Relaxed surfaces of InAuO2 (P63/mmc)

Miller indices refer to the conventional cell with roughly a = 3.3 Å, c = 12.2 Å. A slab's termination, or an adsorbate's site, needn't be the most stable one. Unless it was free, the lattice is the bulk crystal's, which may come from another functional.

A (10-18) slab (16 Au, 16 In and 32 O atoms), relaxed in r2SCAN:
64
Lattice="3.3197 0 0 0 26.1127 0 0 0 24.7961" pbc="T T F"
O 1.66 1.748 7.06
In 0 2.911 7.652
O 0 13.927 7.744
O 0 17.883 7.751
O 1.66 4.266 8.035
In 0 15.942 8.119
Au 1.66 9.149 8.177
O 0 25.13 8.362
Au 0 7.083 8.499
Au 1.66 20.755 8.631
In 1.66 0.288 8.651
In 1.66 13.319 8.984
O 1.66 11.166 9.081
O 0 1.618 9.392
O 1.66 15.53 9.38
Au 0 18.771 9.528
Au 1.66 5.267 9.746
O 1.66 22.578 9.7
In 0 23.971 10.093
In 0 10.945 10.537
O 0 13.095 10.482
O 0 8.82 10.559
O 1.66 25.241 10.751
Au 0 2.584 11.129
Au 1.66 16.574 11.115
O 0 19.937 11.263
O 1.66 6.232 11.558
In 1.66 21.383 11.563
In 1.66 8.431 11.819
O 1.66 10.648 11.928
O 0 22.716 11.965
Au 0 14.124 12.276
Au 1.66 0.118 12.52
O 1.66 17.639 12.831
O 0 3.594 12.868
In 0 5.811 12.978
O 0 8.01 13.238
In 0 18.972 13.233
O 1.66 20.418 13.533
Au 1.66 11.658 13.667
Au 0 23.781 13.681
O 0 15.114 14.045
O 1.66 5.422 14.237
O 1.66 1.147 14.314
In 1.66 3.297 14.259
In 1.66 16.384 14.703
Au 0 8.975 15.05
O 0 17.777 15.096
Au 1.66 21.584 15.268
O 1.66 12.624 15.404
O 0 24.825 15.416
O 0 3.076 15.715
In 0 0.923 15.812
In 0 13.954 16.146
Au 0 19.6 16.165
Au 1.66 7.159 16.297
O 1.66 15.225 16.434
Au 0 5.093 16.619
In 1.66 24.412 16.677
O 0 9.976 16.761
O 1.66 22.472 17.045
O 1.66 0.315 17.052
In 1.66 11.331 17.144
O 0 12.494 17.736

A (11-28) slab (20 Au, 20 In and 40 O atoms), relaxed in r2SCAN:
80
Lattice="5.7499 0 0 0 18.1443 0 0 0 25.2584" pbc="T T F"
O 2.19 0.717 7.08
O 3.56 9.789 7.08
O 1.976 6.198 7.907
In 2.695 8.183 7.868
O 3.774 15.27 7.907
In 3.055 17.255 7.868
Au 4.864 2.695 8.227
Au 0.886 11.767 8.227
O 0.707 8.591 8.396
O 5.043 17.663 8.396
Au 2.05 2.058 8.532
Au 3.7 11.13 8.532
In 0.096 6.667 8.817
In 5.654 15.739 8.817
O 4.858 4.796 8.947
O 0.892 13.869 8.947
O 3.914 7.366 9.492
O 1.836 16.438 9.492
In 2.909 5.415 9.669
In 2.841 14.487 9.669
Au 4.982 0.74 9.982
Au 0.767 9.813 9.982
O 1.931 3.479 10.055
O 3.818 12.551 10.055
O 1.042 6.099 10.672
O 4.708 15.171 10.672
In 0.019 4.182 10.882
In 5.731 13.254 10.882
Au 3.895 8.713 11.031
Au 1.855 17.785 11.031
O 4.833 2.237 11.365
O 0.917 11.31 11.365
O 3.847 4.889 11.619
O 1.903 13.961 11.619
In 2.872 2.965 11.965
In 2.878 12.037 11.965
Au 1.02 7.54 12.146
Au 4.73 16.612 12.146
O 1.894 1.08 12.48
O 3.855 10.152 12.48
O 0.98 3.702 12.779
O 4.769 12.774 12.779
Au 3.895 6.314 13.112
Au 1.855 15.386 13.112
In 0.003 1.817 13.294
In 5.747 10.889 13.294
O 0.972 8.965 13.639
O 4.778 18.037 13.639
O 3.792 2.544 13.894
O 1.958 11.617 13.894
Au 1.02 5.141 14.228
Au 4.73 14.213 14.228
In 2.856 0.6 14.377
In 2.894 9.672 14.377
O 3.917 7.755 14.586
O 1.833 16.827 14.586
O 0.943 1.303 15.203
O 4.806 10.375 15.203
Au 3.642 4.041 15.277
Au 2.107 13.114 15.277
In 0.034 8.439 15.589
In 5.716 17.511 15.589
O 1.039 6.488 15.767
O 4.711 15.56 15.767
O 1.983 9.058 16.311
O 3.767 18.13 16.311
In 2.971 7.188 16.441
In 2.779 16.26 16.441
Au 0.825 2.724 16.727
Au 4.925 11.796 16.727
O 3.582 5.263 16.862
O 2.168 14.335 16.862
Au 3.761 2.087 17.031
Au 1.989 11.159 17.031
In 5.57 5.671 17.391
O 4.851 7.656 17.351
In 0.18 14.743 17.391
O 0.899 16.728 17.351
O 0.685 4.065 18.178
O 5.065 13.137 18.178

A (10-16) slab (14 Au, 14 In and 28 O atoms), relaxed in r2SCAN:
56
Lattice="3.3197 0 0 0 21.2236 0 0 0 24.9656" pbc="T T F"
O 1.66 2.308 7.174
O 1.66 16.2 7.153
In 0 3.573 7.578
O 1.66 12.267 7.726
O 1.66 4.925 7.783
In 1.66 14.325 7.76
Au 0 19.172 7.767
Au 0 7.881 8.389
O 0 21.092 8.722
Au 1.66 17.286 8.825
In 1.66 1.23 9.014
In 0 11.892 9.06
O 0 14.078 9.063
O 0 9.773 9.394
O 0 2.575 9.525
Au 1.66 6.014 9.453
O 1.66 18.626 10.448
O 1.66 11.744 10.57
Au 0 15.252 10.695
In 0 20.101 10.681
In 1.66 9.598 10.813
O 1.66 0.246 11.032
Au 0 3.806 11.128
O 1.66 7.332 11.068
O 0 9.355 12.208
Au 1.66 12.95 12.25
O 0 16.441 12.318
In 0 7.204 12.483
In 1.66 17.815 12.483
O 0 19.19 12.648
Au 1.66 1.458 12.715
O 0 5.053 12.757
Au 0 10.602 13.837
O 1.66 7.075 13.897
O 1.66 14.161 13.934
In 1.66 4.809 14.153
In 0 15.53 14.285
Au 0 20.379 14.271
O 1.66 2.663 14.396
O 1.66 17.005 14.518
O 0 11.833 15.441
Au 1.66 8.393 15.513
O 0 4.634 15.571
O 0 0.329 15.902
In 0 2.516 15.906
In 1.66 13.177 15.951
Au 1.66 18.344 16.141
O 0 14.539 16.244
Au 0 6.526 16.577
In 1.66 0.082 17.205
O 1.66 2.14 17.24
O 1.66 9.482 17.182
Au 0 16.459 17.198
In 0 10.835 17.387
O 1.66 12.099 17.792
O 1.66 19.431 17.813

A (10-12) slab (16 Au, 16 In and 32 O atoms), relaxed in r2SCAN:
64
Lattice="6.6394 0 0 0 13.6363 0 0 0 24.7767" pbc="T T F"
O 6.357 10.262 7.317
O 2.901 11.5 7.541
O 1.697 4.476 8.096
O 5.008 4.557 8.064
Au 2.389 13.411 8.164
In 1.418 10.295 8.463
In 4.788 10.547 8.532
In 3.384 3.34 8.556
In 0.027 3.365 8.554
O 1.842 1.736 8.8
O 5.075 1.946 8.827
Au 1.636 6.371 8.898
Au 4.961 6.41 8.916
Au 5.039 13.312 8.948
O 1.595 8.302 9.603
O 4.922 8.311 9.67
O 3.192 10.487 9.968
O 6.59 10.591 10.029
O 0.073 3.298 10.71
O 3.358 3.314 10.728
Au 0.044 12.386 10.846
Au 3.245 12.318 10.869
In 1.712 1.911 11.01
In 5.01 1.952 11.041
In 3.282 8.662 11.01
In 6.586 8.696 11.01
O 0.035 0.636 11.554
O 3.339 0.608 11.57
Au 0.056 5.185 11.556
Au 3.361 5.171 11.622
O 0.026 7.048 12.387
O 3.343 7.05 12.426
O 1.637 9.313 12.35
O 4.954 9.314 12.39
O 1.641 2.118 13.206
O 4.945 2.09 13.222
Au 1.619 11.191 13.155
Au 4.923 11.177 13.22
In 6.609 0.774 13.736
In 3.268 0.815 13.766
In 1.697 7.7 13.766
In 5.033 7.666 13.767
Au 1.735 4.044 13.907
Au 4.935 3.976 13.93
O 1.622 13.048 14.049
O 4.907 13.065 14.066
O 5.029 5.771 14.747
O 1.788 5.875 14.809
O 0.057 8.051 15.106
O 3.385 8.06 15.174
Au 6.58 3.05 15.829
O 6.544 0.78 15.95
Au 0.018 9.952 15.861
Au 3.343 9.991 15.879
O 3.137 0.99 15.976
In 0.191 5.815 16.244
In 1.595 13.022 16.22
In 4.952 12.998 16.223
In 3.561 6.067 16.314
Au 2.59 2.951 16.613
O 6.611 11.806 16.713
O 3.283 11.886 16.681
O 2.079 4.862 17.236
O 5.263 6.1 17.46

A (10-17) slab (14 Au, 14 In and 28 O atoms), relaxed in r2SCAN with the first 21 atoms held:
56
Lattice="3.3197 0 0 1.6599 23.6197 0 0 0 24.6336" pbc="T T F"
In 1.66 4.023 10.305
O 1.66 1.845 10.422
Au 3.32 9.724 10.431
O 1.66 13.247 10.672
In 3.32 14.608 11.058
O 1.66 15.97 11.443
O 3.32 3.752 11.694
Au 3.32 19.493 11.685
In 3.32 1.574 11.81
Au 1.66 7.275 11.936
O 1.66 23.015 11.927
O 3.32 10.797 12.177
In 1.66 12.159 12.563
O 3.32 13.52 12.949
O 1.66 1.302 13.199
Au 1.66 17.043 13.19
In 3.32 22.744 13.315
Au 3.32 4.825 13.441
O 3.32 20.566 13.432
O 1.66 8.348 13.682
In 3.32 9.709 14.068
O 1.66 6.876 7.345
O 1.66 10.887 7.258
In 1.66 8.927 7.57
O 1.66 18.307 7.692
Au 3.32 2.081 8.075
Au 3.32 13.86 8.059
In 3.32 19.546 8.17
O 1.66 20.902 8.449
In 3.32 6.331 8.632
Au 1.66 0.042 8.659
O 3.32 8.552 8.813
O 3.32 4.18 8.852
Au 1.66 11.902 8.978
O 3.32 15.716 9.119
In 1.66 17.065 9.439
O 3.32 18.373 10.016
Au 1.66 21.956 10.146
O 1.66 6.183 10.159
O 1.66 11.091 14.444
Au 3.32 14.832 14.659
O 1.66 22.46 14.733
O 1.66 18.159 14.838
Au 1.66 2.559 14.888
In 1.66 20.336 14.954
O 3.32 5.979 15.076
Au 1.66 12.862 15.599
In 1.66 7.421 15.752
Au 3.32 0.661 15.878
O 3.32 8.702 15.931
In 3.32 17.782 16.087
O 3.32 19.843 16.26
O 3.32 15.827 16.397
O 1.66 3.543 16.613
In 3.32 4.906 16.936
O 1.66 6.104 17.456

A (11-27) slab (36 Au, 36 In and 72 O atoms), relaxed in r2SCAN:
144
Lattice="11.4999 0 0 2.875 16.9673 0 0 0 25.2265" pbc="T T F"
O 9.543 9.708 7.246
O 3.561 9.799 7.218
O 9.022 0.789 7.622
O 9.606 15.108 7.691
O 1.814 0.92 7.839
O 3.487 15.462 7.76
In 11.203 0.409 7.918
In 2.713 8.24 8.09
In 8.467 8.249 8.065
Au 7.275 12.176 8.136
O 7.761 6.256 8.23
Au 12.455 11.903 8.203
O 1.968 6.272 8.304
In 5.435 15.965 8.441
O 6.468 8.694 8.47
In 11.26 15.891 8.495
Au 9.646 11.146 8.606
Au 3.632 11.192 8.627
O 12.264 8.73 8.665
O 6.394 14.029 8.698
Au 5.579 2.695 8.788
Au 10.944 2.886 8.891
O 12.342 13.986 8.857
Au 8.324 2.181 9.016
In 5.874 6.8 9.077
O 7.303 16.548 9.139
Au 1.996 2.307 9.248
In 11.623 6.86 9.215
O 4.878 4.903 9.303
In 8.484 14.732 9.333
O 10.665 4.983 9.501
In 2.76 14.595 9.578
O 13.149 16.432 9.628
O 3.965 7.538 9.748
O 9.661 7.54 9.76
Au 6.468 10.141 9.869
O 3.755 12.721 10.041
O 9.623 12.7 9.991
In 2.959 5.63 10.086
In 8.679 5.605 10.057
Au 12.299 10.069 10.154
O 4.627 15.446 10.419
O 10.354 15.445 10.435
Au 4.533 0.985 10.514
O 7.827 3.608 10.49
O 1.965 3.764 10.672
In 5.679 13.558 10.702
In 11.431 13.578 10.801
Au 10.435 0.992 10.926
O 6.801 6.296 10.962
O 1.1 6.417 11.094
In 5.777 4.373 11.204
Au 3.934 9.008 11.181
Au 9.657 9.007 11.183
O 6.627 11.652 11.236
O 7.631 14.272 11.333
O 12.41 11.638 11.439
In 11.537 4.58 11.482
O 13.357 14.252 11.597
In 8.619 12.362 11.849
Au 4.674 16.942 11.821
Au 10.457 16.925 11.797
O 4.732 2.526 11.859
O 3.907 5.213 12.043
In 2.856 12.38 12.015
O 10.584 2.672 12.093
O 9.562 5.244 12.08
Au 6.785 7.884 12.295
Au 12.564 7.917 12.511
O 9.641 10.529 12.519
In 2.875 3.369 12.613
In 8.625 3.369 12.613
O 3.85 10.514 12.554
O 4.775 13.191 12.673
O 10.484 13.176 12.708
Au 7.561 15.788 12.716
Au 13.34 15.821 12.931
O 7.688 1.493 13.147
O 6.666 4.065 13.134
O 1.842 1.524 13.184
In 5.768 11.324 13.212
O 1.018 4.212 13.368
Au 3.951 6.762 13.405
Au 9.668 6.779 13.429
In 11.506 11.342 13.378
O 6.767 9.452 13.629
In 5.713 2.158 13.745
O 7.715 12.066 13.788
O 12.493 9.433 13.894
In 11.473 2.364 14.022
O 13.497 12.052 13.99
Au 4.69 14.696 14.045
Au 10.468 14.698 14.043
O 4.65 0.321 14.132
O 10.449 0.442 14.264
Au 6.815 5.746 14.301
In 8.693 10.126 14.425
In 2.946 10.147 14.524
O 3.784 2.973 14.555
O 9.423 3.129 14.736
Au 1.217 5.752 14.712
O 3.998 8.259 14.807
O 9.77 8.259 14.791
In 2.791 1.107 15.14
Au 7.826 13.636 15.073
In 8.571 1.132 15.169
O 4.87 10.983 15.185
O 10.502 11.005 15.235
Au 13.657 13.563 15.357
O 4.66 16.167 15.479
O 10.464 16.164 15.466
O 6.976 7.273 15.598
In 5.865 9.11 15.648
O 6.585 1.754 15.725
O 0.872 1.834 15.923
In 11.641 8.973 15.893
Au 3.754 4.43 15.979
In 8.502 16.844 16.011
O 1.322 7.157 16.088
In 14.251 16.905 16.15
Au 8.926 4.556 16.211
Au 6.306 3.851 16.335
Au 11.67 4.042 16.439
O 7.783 9.718 16.37
O 2.231 9.676 16.529
Au 4.993 12.512 16.599
Au 10.478 12.558 16.621
O 7.86 14.975 16.561
In 8.865 7.814 16.732
In 3.19 7.739 16.785
O 13.657 15.011 16.757
O 3.782 0.465 16.922
O 9.489 0.482 16.997
Au 7.669 11.801 17.024
Au 12.849 11.528 17.09
In 5.912 15.465 17.136
In 11.657 15.456 17.161
In 6.047 6.328 17.308
O 3.936 5.817 17.387
O 5.138 8.242 17.466
O 10.518 8.597 17.535
O 8.228 5.948 17.605
O 5.064 13.906 18.009
O 10.582 13.997 17.981

A (11-26) slab (16 Au, 16 In and 32 O atoms), relaxed in r2SCAN:
64
Lattice="5.7499 0 0 0 15.8768 0 0 0 24.6815" pbc="T T F"
O 3.55 3.56 7.137
O 4.903 11.455 7.16
Au 0.852 5.847 8.046
In 2.69 2.055 8.108
In 0.222 10.076 8.064
O 0.981 8.037 8.32
O 1.981 0.091 8.415
Au 3.67 5.113 8.354
O 2.198 10.481 8.516
Au 4.908 12.957 8.466
O 0.694 2.517 8.56
In 0.09 0.645 9.226
In 2.855 8.684 9.239
O 3.783 6.764 9.642
O 4.86 14.657 9.68
O 3.927 1.455 9.815
O 4.801 9.384 9.797
Au 2.112 12.027 9.811
Au 0.744 3.992 9.903
In 5.745 7.506 10.3
In 2.907 15.437 10.275
O 1.943 13.648 11.033
O 1.023 0.377 11.141
O 0.916 5.651 11.094
O 1.866 8.289 11.103
Au 4.765 10.975 11.133
Au 3.913 3.013 11.159
In 2.88 6.422 11.626
In 0.007 14.387 11.679
Au 1.047 2.039 12.331
O 4.766 7.322 12.276
O 3.853 15.261 12.279
O 3.859 4.649 12.406
Au 1.828 9.931 12.351
O 4.772 12.587 12.403
In 2.868 13.46 13.002
In 5.745 5.548 13.056
Au 3.86 0.996 13.549
Au 4.712 8.958 13.523
O 1.852 11.594 13.54
O 1.008 3.682 13.579
O 1.959 6.32 13.588
O 0.932 14.2 13.648
In 2.879 4.465 14.381
In 5.718 12.411 14.407
Au 2.131 7.979 14.778
O 3.824 2.586 14.885
O 4.698 10.516 14.867
Au 0.762 15.821 14.871
O 4.842 5.207 15.04
O 3.765 13.19 15.001
In 0.02 3.287 15.443
In 2.785 11.326 15.455
O 2.181 9.454 16.121
O 0.677 1.49 16.165
Au 3.716 14.891 16.215
Au 4.955 6.858 16.328
O 0.894 11.88 16.267
O 1.894 3.934 16.362
In 2.653 1.894 16.618
Au 2.023 6.124 16.636
In 0.185 9.915 16.573
O 3.722 0.516 17.521
O 5.075 8.411 17.545

A (11-27) slab (18 Au, 18 In and 36 O atoms), relaxed in r2SCAN with the first 27 atoms held:
72
Lattice="5.7499 0 0 2.875 16.9673 0 0 0 25.6148" pbc="T T F"
O 3.833 0.718 10.799
Au 0.958 3.348 10.993
O 3.833 5.979 11.187
In 5.75 15.789 11.295
O 4.792 8.633 11.404
Au 1.917 11.263 11.598
O 4.792 13.894 11.792
In 5.75 6.737 11.9
O 3.833 16.548 12.008
Au 3.833 2.211 12.203
O 0.958 4.842 12.397
In 2.875 14.653 12.505
O 1.917 7.496 12.613
Au 4.792 10.127 12.807
O 7.667 12.757 13.002
In 2.875 5.601 13.11
O 6.708 15.412 13.218
Au 0.958 1.075 13.412
O 3.833 3.705 13.606
In 5.75 13.516 13.715
O 4.792 6.36 13.823
Au 1.917 8.99 14.017
O 4.792 11.621 14.211
In 5.75 4.464 14.319
O 3.833 14.275 14.428
Au 6.708 16.905 14.622
O 0.958 2.569 14.816
O 6.36 4.18 7.099
O 2.197 12.114 7.679
In 5.512 2.585 7.932
O 4.807 0.6 8.104
Au 3.655 6.359 8.171
O 3.524 3.033 8.43
Au 6.525 5.61 8.46
In 3.105 10.56 8.512
O 3.852 8.528 8.606
Au 4.897 14.138 8.682
In 2.908 1.118 8.929
O 5.082 10.916 9.058
Au 7.798 13.526 9.076
O 4.798 16.237 9.288
In 5.747 9.032 9.539
O 0.988 1.872 9.584
Au 3.632 4.387 9.898
O 6.681 7.141 9.902
In 8.613 16.922 9.969
O 1.932 9.766 10.167
Au 4.974 12.274 10.548
O 7.67 15.023 10.521
In 2.879 7.865 10.617
O 1.922 5.245 15.069
Au 4.988 7.982 15.083
In 2.889 12.423 15.065
O 1.886 10.503 15.405
In 2.847 3.348 15.676
O 6.688 13.15 15.685
Au 3.628 15.761 15.831
O 3.837 1.439 16.005
In 5.727 11.264 16.093
O 4.801 4.019 16.315
Au 2.083 6.766 16.501
O 5.108 9.34 16.557
In 5.762 2.119 16.674
Au 4.953 6.097 16.941
O 3.819 11.766 16.9
Au 6.568 14.781 17.007
In 3.121 9.775 17.064
O 0.637 0.227 17.227
O 1.893 2.705 17.502
In 2.61 0.722 17.694
O 2.264 8.18 17.881
O 6.488 16.159 18.425

A (1 0 -1 10) slab (20 Au, 20 In and 40 O atoms), relaxed in r2SCAN:
80
Lattice="3.3197 0 0 0 31.2958 0 0 0 25.7188" pbc="T T F"
O 1.66 1.16 7.186
O 1.66 16.096 7.54
In 0 2.273 7.861
O 1.66 20.064 7.945
In 1.66 18.072 8.066
O 0 29.61 8.242
O 1.66 3.605 8.335
Au 1.66 24.89 8.399
Au 0 22.783 8.619
In 1.66 30.848 8.638
O 0 13.23 8.663
In 0 15.328 8.715
Au 1.66 8.609 8.863
Au 0 6.516 9.042
O 0 17.54 9.261
O 1.66 26.899 9.392
O 0 0.823 9.481
Au 1.66 20.867 9.762
O 1.66 10.533 9.89
In 1.66 12.757 9.875
In 0 28.288 9.857
Au 1.66 4.559 10.07
O 1.66 14.967 10.198
O 1.66 29.548 10.617
O 0 24.558 10.705
Au 0 18.489 11.019
O 0 8.094 11.193
Au 0 1.659 11.278
In 0 10.243 11.304
In 1.66 25.807 11.276
O 0 12.401 11.413
O 1.66 21.785 11.638
O 0 27.136 11.813
O 1.66 5.403 11.943
Au 1.66 15.709 12.065
In 0 23.11 12.204
In 1.66 7.589 12.406
Au 1.66 30.388 12.464
O 1.66 9.811 12.672
O 0 19.379 12.795
O 1.66 24.328 12.923
O 0 2.6 13.047
In 0 4.823 13.313
Au 0 13.319 13.255
In 1.66 20.597 13.515
Au 0 27.998 13.653
O 0 7.008 13.776
O 1.66 16.571 13.906
O 0 21.923 14.08
O 1.66 0.01 14.306
In 1.66 2.169 14.415
Au 1.66 10.752 14.441
In 0 17.9 14.442
O 1.66 4.318 14.526
Au 1.66 25.218 14.7
O 1.66 19.15 15.013
O 0 14.16 15.102
O 0 28.74 15.521
Au 0 7.852 15.649
O 0 1.878 15.829
In 0 30.951 15.844
In 1.66 15.419 15.862
Au 0 22.841 15.957
O 1.66 11.588 16.238
O 0 16.808 16.327
O 1.66 26.167 16.458
Au 1.66 5.896 16.677
Au 0 3.802 16.856
In 1.66 28.38 17.003
In 0 12.859 17.081
Au 1.66 20.924 17.1
O 1.66 30.477 17.056
Au 0 18.817 17.319
O 0 8.806 17.384
O 1.66 14.097 17.477
In 0 25.635 17.653
O 0 23.643 17.774
In 1.66 10.139 17.858
O 0 27.611 18.179
O 0 11.252 18.532
